Relaxed crystal structures

Cr5O8 (P-1), relaxed in r2SCAN+U:
{"group": "P-1", "cell": {"a": 4.995, "b": 5.405, "c": 5.642, "alpha": 107.14, "beta": 90.21, "gamma": 62.36}, "sites": [["Cr", "1a", 0, 0, 0], ["Cr", "2i", 0.535, 0.9519, 0.2471], ["Cr", "2i", 0.2246, 0.5442, 0.3742], ["O", "2i", 0.547, 0.2268, 0.0789], ["O", "2i", 0.0787, 0.2389, 0.3116], ["O", "2i", 0.5157, 0.266, 0.5501], ["O", "2i", 0.0345, 0.2298, 0.8152]]}

Cr3O5 (P-1), relaxed in r2SCAN+U:
{"group": "P-1", "cell": {"a": 5.011, "b": 5.431, "c": 7.472, "alpha": 97.38, "beta": 70.62, "gamma": 62.1}, "sites": [["Cr", "2i", 0.3483, 0.0611, 0.2087], ["Cr", "2i", 0.7945, -0.0048, 0.3929], ["Cr", "2i", 0.7202, 0.4643, 0.1036], ["O", "2i", 0.4939, 0.2676, 0.0404], ["O", "2i", 0.1542, 0.2418, 0.8552], ["O", "2i", 0.7218, 0.2106, 0.6595], ["O", "2i", 0.9179, 0.2304, 0.2475], ["O", "2i", 0.325, 0.2271, 0.4468]]}

Cr7O12 (P-1), relaxed in r2SCAN+U:
{"group": "P-1", "cell": {"a": 5.034, "b": 5.458, "c": 8.261, "alpha": 106.97, "beta": 89.97, "gamma": 62.86}, "sites": [["Cr", "1a", 0, 0, 0], ["Cr", "2i", 0.5224, 0.9668, 0.1806], ["Cr", "2i", 0.2346, 0.5457, 0.2395], ["Cr", "2i", 0.7638, 0.4917, 0.4075], ["O", "2i", 0.5501, 0.218, 0.0448], ["O", "2i", 0.0461, 0.2166, 0.8694], ["O", "2i", 0.0793, 0.2455, 0.2038], ["O", "2i", 0.5103, 0.2908, 0.3694], ["O", "2i", 0.021, 0.2888, 0.549], ["O", "2i", 0.5132, 0.279, 0.7149]]}

Cr2O5 (C2/c), relaxed in r2SCAN+U:
{"group": "C2/c", "cell": {"a": 11.739, "b": 4.55, "c": 5.135, "beta": 102.5}, "sites": [["Cr", "8f", 0.1404, 0.2461, 0.2687], ["O", "4e", 0, 0.0891, 0.25], ["O", "8f", 0.1049, 0.4433, 0.9825], ["O", "8f", 0.2018, 0.0725, 0.6308]]}

K2Cr5O10 (C2/m), relaxed in r2SCAN+U:
{"group": "C2/m", "cell": {"a": 13.314, "b": 2.966, "c": 9.76, "beta": 92.84}, "sites": [["K", "4i", 0.2402, 0, 0.1826], ["Cr", "2a", 0, 0, 0], ["Cr", "4i", 0.99, 0.5, 0.2598], ["Cr", "4i", 0.1529, 0, 0.495], ["O", "4i", 0.0709, 0.5, 0.0978], ["O", "4i", 0.918, 0, 0.1627], ["O", "4i", 0.0593, 0, 0.3482], ["O", "4i", 0.8984, 0.5, 0.4067], ["O", "4i", 0.2212, 0.5, 0.4023]]}

CrO2 (I4/m), relaxed in r2SCAN+U:
{"group": "I4/m", "cell": {"a": 9.778, "c": 2.932}, "sites": [["Cr", "8h", 0.3454, 0.1629, 0], ["O", "8h", 0.1586, 0.2092, 0], ["O", "8h", 0.5365, 0.1626, 0]]}
